Relaxed structures: R32 Ni3S2(10-11) on P21/c La2Si2O7(001)

6 cells of Ni3S2(10-11) on 2 of La2Si2O7(001), with [1-210] along [100]; the film is strained by +2.0% and −4.2% in the plane and +1.5% along its normal. The learned potential PET-MAD placed the film on the substrate, for up to three pairs of terminations. DFT then relaxed up to 6 Å on each side of the interface, with the rest of the substrate held and the rest of the film rigid, and the same atoms of each slab alone.

The interface (24 La, 54 Ni, 84 O, 36 S and 24 Si atoms), relaxed in r2SCAN+rVV10:
222
Lattice="5.4243 0 0 0 17.4915 0 0 0 46.08" pbc="T T F"
O 3.498 3.251 7.084
O 3.498 11.997 7.084
La 1.684 2.153 7.622
La 1.684 10.898 7.622
O 0.544 3.92 7.708
O 0.544 12.666 7.708
Si 4.408 4.219 8.027
Si 4.408 12.964 8.027
O 4.05 5.777 8.062
O 4.05 14.523 8.062
O 1.246 6.981 9.232
O 1.246 15.727 9.232
O 0.098 1.232 9.296
La 4.316 7.543 9.319
O 0.098 9.978 9.296
La 4.316 16.289 9.319
O 2.94 1.236 9.529
O 2.94 9.982 9.529
O 4.152 3.617 9.571
O 4.152 12.363 9.571
Si 4.285 2.062 9.996
Si 4.285 10.808 9.996
Si 1.471 6.635 10.775
Si 1.471 15.381 10.775
O 1.414 5.079 11.246
O 1.414 13.825 11.246
O 2.853 7.35 11.279
O 2.853 16.096 11.279
La 1.464 0.928 11.544
O 0.222 7.448 11.501
La 1.464 9.674 11.544
O 0.222 16.194 11.501
O 4.529 1.913 11.582
O 4.529 10.659 11.582
O 1.965 2.873 12.673
Si 1.575 4.435 12.737
O 1.965 11.619 12.673
Si 1.575 13.181 12.737
La 4.201 7.076 13.424
La 4.201 15.822 13.424
O 0.219 4.668 13.617
O 2.808 5.109 13.551
O 0.219 13.414 13.617
O 2.808 13.854 13.551
O 2.728 0.295 13.714
O 2.728 9.041 13.714
O 0.138 0.736 13.78
O 0.138 9.482 13.78
La 4.169 2.703 13.908
La 4.169 11.449 13.908
Si 1.371 0.062 14.595
Si 1.371 8.808 14.595
O 0.981 7.246 14.658
O 0.981 15.992 14.658
O 3.78 6.428 15.723
O 3.78 15.173 15.723
La 1.494 5.317 15.779
La 1.494 14.063 15.779
O 2.77 3.097 15.914
O 2.77 11.843 15.914
O 1.542 0.685 16.088
O 1.542 9.431 16.088
O 0.181 3.019 16.17
O 0.181 11.764 16.17
Si 1.545 2.225 16.594
Si 1.545 10.971 16.594
Si 4.066 6.52 17.306
Si 4.066 15.266 17.306
O 0.006 5.727 17.73
O 0.006 14.473 17.73
O 4.07 8.061 17.812
O 4.07 16.806 17.812
O 2.841 5.648 17.986
O 2.841 14.394 17.986
La 4.117 3.428 18.122
La 4.117 12.174 18.122
O 1.832 2.318 18.177
O 1.832 11.064 18.177
O 4.63 1.5 19.242
O 4.63 10.246 19.242
Si 4.24 8.684 19.305
Si 4.24 17.43 19.305
La 1.442 6.043 19.992
La 1.442 14.788 19.992
O 0.049 8.01 20.12
O 0.049 16.756 20.12
O 2.884 8.451 20.186
O 2.884 17.197 20.186
O 2.803 3.637 20.349
O 5.393 4.078 20.283
O 2.803 12.383 20.349
O 5.393 12.824 20.283
La 1.41 1.67 20.476
La 1.41 10.415 20.476
Si 4.04 4.285 21.187
Si 4.038 13.038 21.18
O 3.666 5.852 21.281
O 3.672 14.607 21.251
O 1.064 6.761 22.302
La 4.155 7.841 22.315
O 1.076 15.493 22.314
La 4.172 16.556 22.338
O 5.411 1.284 22.43
O 5.361 10.049 22.415
O 2.72 10.163 22.614
O 2.773 1.365 22.661
O 4.207 3.638 22.681
O 4.174 12.413 22.684
Si 4.105 10.852 23.144
Si 4.16 2.082 23.163
Si 1.348 6.723 23.881
Si 1.341 15.364 23.897
O 2.625 7.674 24.298
O 1.149 13.83 24.405
O 2.742 16.077 24.352
O 1.709 5.251 24.452
La 1.321 1.16 24.637
O 0.074 7.509 24.56
La 1.263 9.906 24.61
O 0.184 16.336 24.576
O 4.386 1.729 24.708
O 4.297 10.486 24.687
O 1.539 2.986 25.834
Si 1.213 4.548 25.883
Si 1.532 13.202 25.898
O 5.082 4.919 26.033
O 1.406 11.615 25.967
La 3.881 6.709 26.195
O 3.032 13.672 26.212
La 4.191 15.458 26.298
O 0.461 13.99 26.869
O 2.126 5.398 26.972
S 2.209 8.844 28.603
S 4.952 0.111 28.67
S 2.186 2.945 28.837
Ni 2.771 5.076 28.776
Ni 2.87 10.927 28.805
S 4.877 11.693 28.76
Ni 0.322 13.758 28.763
Ni 0.207 2.157 28.886
S 4.877 5.893 28.88
Ni 0.288 7.924 28.911
S 2.31 14.749 28.883
Ni 3.007 16.772 28.955
Ni 3.462 1.47 29.846
Ni 3.43 7.323 29.751
Ni 0.729 10.179 29.761
Ni 3.482 13.124 29.782
Ni 0.778 16.061 29.771
Ni 0.704 4.354 29.85
S 2.191 5.787 30.82
S 4.878 8.698 30.819
Ni 2.833 9.458 30.83
S 2.184 11.603 30.797
Ni 0.139 12.348 30.819
S 4.975 14.496 30.784
Ni 0.124 0.693 30.873
S 4.87 2.866 30.854
Ni 2.822 3.646 30.851
Ni 0.114 6.524 30.92
Ni 2.902 15.28 30.931
S 2.175 17.463 30.88
Ni 0.132 2.168 32.848
Ni 2.848 5.088 32.846
Ni 0.127 8.017 32.847
Ni 2.846 10.914 32.831
Ni 0.15 13.818 32.837
S 4.897 0.016 32.873
S 2.181 2.943 32.867
S 4.891 5.856 32.891
S 2.183 8.773 32.851
S 4.895 11.684 32.854
S 2.193 14.597 32.883
Ni 2.85 16.754 32.87
Ni 3.455 1.44 33.884
Ni 0.743 4.356 33.884
Ni 3.455 7.271 33.884
Ni 0.743 10.186 33.884
Ni 3.455 13.102 33.884
Ni 0.743 16.017 33.884
Ni 0.138 0.708 34.916
S 4.894 2.86 34.889
Ni 2.85 3.623 34.916
S 2.182 5.775 34.889
Ni 0.138 6.538 34.916
S 4.894 8.69 34.889
Ni 2.85 9.453 34.916
S 2.182 11.605 34.889
Ni 0.138 12.368 34.916
S 4.894 14.521 34.889
Ni 2.85 15.284 34.916
S 2.182 17.436 34.889
S 4.906 0.016 36.928
Ni 0.128 2.209 36.886
S 2.194 2.931 36.928
Ni 2.84 5.125 36.886
S 4.906 5.846 36.928
Ni 0.128 8.04 36.886
S 2.194 8.761 36.928
Ni 2.84 10.955 36.886
S 4.906 11.677 36.928
Ni 0.128 13.871 36.886
S 2.194 14.592 36.928
Ni 2.84 16.786 36.886
Ni 3.478 1.407 37.985
Ni 0.766 4.322 37.985
Ni 3.478 7.237 37.985
Ni 0.766 10.152 37.985
Ni 3.478 13.068 37.985
Ni 0.766 15.983 37.985
Ni 0.285 0.73 38.846
Ni 2.997 3.645 38.846
Ni 0.285 6.56 38.846
Ni 2.997 9.476 38.846
Ni 0.285 12.391 38.846
Ni 2.997 15.306 38.846
S 4.947 2.764 39.013
S 2.235 5.679 39.013
S 4.947 8.595 39.013
S 2.235 11.51 39.013
S 4.947 14.425 39.013
S 2.235 17.34 39.013

The strained slab of R32 Ni3S2(10-11) alone (54 Ni and 36 S atoms), relaxed in r2SCAN+rVV10:
90
Lattice="5.4243 0 0 0 17.4915 0 0 0 24" pbc="T T F"
S 4.958 0.116 6.852
S 2.246 3.032 6.852
S 4.958 5.947 6.852
S 2.246 8.862 6.852
S 4.958 11.777 6.852
S 2.246 14.693 6.852
Ni 0.29 2.15 7.038
Ni 3.002 5.066 7.038
Ni 0.29 7.981 7.038
Ni 3.002 10.896 7.038
Ni 0.29 13.811 7.038
Ni 3.002 16.726 7.038
Ni 3.487 1.479 7.906
Ni 0.775 4.394 7.907
Ni 3.487 7.309 7.907
Ni 0.775 10.225 7.906
Ni 3.487 13.14 7.906
Ni 0.775 16.055 7.907
Ni 0.139 0.694 8.997
S 4.911 2.884 8.95
Ni 2.851 3.609 8.997
S 2.199 5.799 8.95
Ni 0.139 6.525 8.997
S 4.911 8.714 8.95
Ni 2.851 9.44 8.997
S 2.199 11.629 8.95
Ni 0.139 12.355 8.996
S 4.911 14.544 8.95
Ni 2.851 15.27 8.997
S 2.199 17.46 8.95
S 4.903 0.03 10.99
Ni 0.143 2.179 10.965
S 2.191 2.945 10.99
Ni 2.855 5.094 10.965
S 4.903 5.861 10.99
Ni 0.143 8.009 10.965
S 2.191 8.776 10.99
Ni 2.855 10.925 10.964
S 4.903 11.691 10.99
Ni 0.143 13.84 10.964
S 2.191 14.607 10.99
Ni 2.855 16.755 10.964
Ni 3.462 1.45 12.002
Ni 0.75 4.365 12.002
Ni 3.462 7.28 12.002
Ni 0.75 10.195 12.002
Ni 3.462 13.111 12.002
Ni 0.75 16.026 12.002
Ni 0.145 0.717 13.034
S 4.902 2.869 13.008
Ni 2.857 3.632 13.034
S 2.19 5.784 13.008
Ni 0.145 6.547 13.034
S 4.902 8.699 13.008
Ni 2.857 9.462 13.034
S 2.19 11.614 13.008
Ni 0.145 12.377 13.034
S 4.902 14.53 13.008
Ni 2.857 15.293 13.034
S 2.19 17.445 13.008
S 4.913 0.025 15.046
Ni 0.135 2.219 15.004
S 2.201 2.94 15.046
Ni 2.847 5.134 15.004
S 4.913 5.855 15.046
Ni 0.135 8.049 15.004
S 2.201 8.77 15.046
Ni 2.847 10.964 15.004
S 4.913 11.686 15.046
Ni 0.135 13.88 15.004
S 2.201 14.601 15.046
Ni 2.847 16.795 15.004
Ni 3.485 1.415 16.104
Ni 0.773 4.331 16.104
Ni 3.485 7.246 16.104
Ni 0.773 10.161 16.104
Ni 3.485 13.076 16.104
Ni 0.773 15.992 16.104
Ni 0.292 0.739 16.964
Ni 3.005 3.654 16.964
Ni 0.292 6.569 16.964
Ni 3.005 9.485 16.964
Ni 0.292 12.4 16.964
Ni 3.005 15.315 16.964
S 4.954 2.773 17.131
S 2.242 5.689 17.131
S 4.954 8.604 17.131
S 2.242 11.519 17.131
S 4.954 14.434 17.131
S 2.242 17.349 17.131

The interface (24 La, 54 Ni, 84 O, 36 S and 24 Si atoms), relaxed in r2SCAN+rVV10:
222
Lattice="5.4243 0 0 0 17.4915 0 0 0 46.08" pbc="T T F"
O 5.419 4.089 6.763
O 5.419 12.835 6.763
O 2.74 3.845 6.932
O 2.74 12.591 6.932
La 1.495 5.597 7.013
La 1.495 14.343 7.013
Si 4.106 4.247 7.661
Si 4.106 12.992 7.661
O 3.914 5.895 7.898
O 3.914 14.64 7.898
O 4.29 3.49 9.095
O 1.218 6.728 9.06
O 4.29 12.236 9.095
O 1.218 15.474 9.06
O 0.071 1.001 9.349
La 4.183 7.782 9.296
O 0.071 9.747 9.349
La 4.183 16.528 9.296
O 3.008 1.152 9.683
O 3.008 9.898 9.683
Si 4.346 2.062 9.867
Si 4.346 10.808 9.867
Si 1.401 6.577 10.666
Si 1.401 15.323 10.666
O 1.389 5.036 11.139
O 1.389 13.782 11.139
O 2.753 7.328 11.157
O 2.753 16.073 11.157
O 0.139 7.409 11.301
O 0.139 16.154 11.301
La 1.412 0.993 11.41
O 4.686 2.287 11.443
La 1.412 9.739 11.41
O 4.686 11.032 11.443
O 1.965 2.873 12.58
Si 1.575 4.435 12.644
O 1.965 11.619 12.58
Si 1.575 13.181 12.644
La 4.201 7.076 13.331
La 4.201 15.822 13.331
O 0.219 4.668 13.524
O 2.808 5.109 13.458
O 0.219 13.414 13.524
O 2.808 13.854 13.458
O 2.728 0.295 13.621
O 2.728 9.041 13.621
O 0.138 0.736 13.687
O 0.138 9.482 13.687
La 4.169 2.703 13.815
La 4.169 11.449 13.815
Si 1.371 0.062 14.502
Si 1.371 8.808 14.502
O 0.981 7.246 14.565
O 0.981 15.992 14.565
O 3.78 6.428 15.63
O 3.78 15.173 15.63
La 1.494 5.317 15.685
La 1.494 14.063 15.685
O 2.77 3.097 15.821
O 2.77 11.843 15.821
O 1.542 0.685 15.995
O 1.542 9.431 15.995
O 0.181 3.019 16.077
O 0.181 11.764 16.077
Si 1.545 2.225 16.501
Si 1.545 10.971 16.501
Si 4.066 6.52 17.213
Si 4.066 15.266 17.213
O 0.006 5.727 17.637
O 0.006 14.473 17.637
O 4.07 8.061 17.719
O 4.07 16.806 17.719
O 2.841 5.648 17.893
O 2.841 14.394 17.893
La 4.117 3.428 18.029
La 4.117 12.174 18.029
O 1.832 2.318 18.084
O 1.832 11.064 18.084
O 4.63 1.5 19.149
O 4.63 10.246 19.149
Si 4.24 8.684 19.212
Si 4.24 17.43 19.212
La 1.442 6.043 19.899
La 1.442 14.788 19.899
O 0.049 8.01 20.027
O 0.049 16.756 20.027
O 2.884 8.451 20.093
O 2.884 17.197 20.093
O 5.393 4.078 20.19
O 5.393 12.824 20.19
O 2.803 3.637 20.256
O 2.803 12.383 20.256
La 1.41 1.67 20.383
La 1.41 10.415 20.383
Si 4.036 4.328 21.06
O 3.649 5.885 21.09
Si 4.035 13.067 21.068
O 3.616 14.618 21.119
O 0.978 6.46 22.239
La 4.27 7.763 22.263
O 0.876 15.234 22.282
La 4.144 16.525 22.288
O 5.42 1.367 22.45
O 0.048 10.094 22.457
O 2.837 10.161 22.474
O 2.793 1.437 22.555
O 4.189 3.738 22.584
O 4.209 12.457 22.584
Si 4.169 10.903 23.029
Si 4.143 2.193 23.055
Si 1.378 6.702 23.79
Si 1.187 15.489 23.854
O 2.685 7.657 23.965
O 2.541 16.371 24.053
O 0.053 16.572 24.347
La 1.375 1.003 24.448
O 0.213 7.7 24.362
La 1.496 9.697 24.408
O 1.646 5.285 24.541
O 4.175 10.671 24.64
O 4.238 2.037 24.675
O 1.117 14.101 24.692
O 1.389 11.675 25.742
O 1.533 2.993 25.866
Si 1.303 4.634 25.986
Si 1.621 13.299 26.008
O 3.157 13.593 26.305
O 5.231 4.983 26.402
La 4.436 11.853 26.632
La 3.938 3.263 26.657
O 2.451 5.058 27.075
O 0.549 13.522 27.227
S 3.339 1.316 29.044
Ni 2.502 5.192 28.996
S 0.621 10.076 28.99
S 3.374 7.248 29.066
Ni 0.059 13.849 29.064
S 0.678 15.978 29.105
S 0.539 4.186 29.176
Ni 5.36 8.022 29.194
S 3.375 13.028 29.211
Ni 2.648 16.773 29.236
Ni 5.29 2.153 29.296
Ni 2.543 10.997 29.284
Ni 2.077 2.885 30.086
Ni 4.779 5.799 30.081
Ni 2.106 8.741 30.118
Ni 4.822 11.615 30.105
Ni 2.138 14.575 30.156
Ni 4.833 17.448 30.174
S 3.298 4.437 31.08
Ni 2.7 6.56 31.121
S 0.657 7.309 31.142
S 0.648 13.152 31.131
Ni 2.743 0.751 31.211
S 0.689 1.469 31.21
Ni 5.381 3.661 31.245
Ni 0.01 9.479 31.192
S 3.386 10.231 31.174
Ni 0.032 15.281 31.154
S 3.412 16.053 31.183
Ni 2.724 12.422 31.26
S 3.385 1.427 33.204
Ni 0.006 2.183 33.194
S 0.662 4.336 33.205
Ni 2.707 5.111 33.154
S 3.378 7.242 33.173
Ni 0.006 8.01 33.165
S 0.67 10.161 33.19
Ni 2.721 10.922 33.184
S 3.389 13.081 33.221
Ni 0.007 13.85 33.168
S 0.675 15.989 33.185
Ni 2.726 16.761 33.174
Ni 4.824 0.001 34.21
Ni 2.112 2.916 34.21
Ni 4.824 5.831 34.21
Ni 2.112 8.747 34.21
Ni 4.824 11.662 34.21
Ni 2.112 14.577 34.21
Ni 2.718 0.734 35.242
S 0.673 1.497 35.216
Ni 0.005 3.649 35.242
S 3.385 4.412 35.216
Ni 2.718 6.564 35.242
S 0.673 7.327 35.216
Ni 0.005 9.48 35.242
S 3.385 10.243 35.216
Ni 2.718 12.395 35.242
S 0.673 13.158 35.216
Ni 0.005 15.31 35.242
S 3.385 16.073 35.216
Ni 0.015 2.147 37.212
Ni 2.727 5.062 37.212
Ni 0.015 7.978 37.212
Ni 2.727 10.893 37.212
Ni 0.015 13.808 37.212
Ni 2.727 16.724 37.212
S 3.374 1.426 37.254
S 0.662 4.341 37.254
S 3.374 7.256 37.254
S 0.662 10.172 37.254
S 3.374 13.087 37.254
S 0.662 16.002 37.254
Ni 4.802 0.035 38.312
Ni 2.09 2.95 38.312
Ni 4.802 5.865 38.312
Ni 2.09 8.781 38.312
Ni 4.802 11.696 38.312
Ni 2.09 14.611 38.312
Ni 2.57 0.712 39.172
Ni 5.282 3.627 39.172
Ni 2.57 6.542 39.172
Ni 5.282 9.457 39.172
Ni 2.57 12.373 39.172
Ni 5.282 15.288 39.172
S 0.62 1.593 39.34
S 3.333 4.508 39.34
S 0.62 7.423 39.34
S 3.333 10.338 39.34
S 0.62 13.254 39.34
S 3.333 16.169 39.34
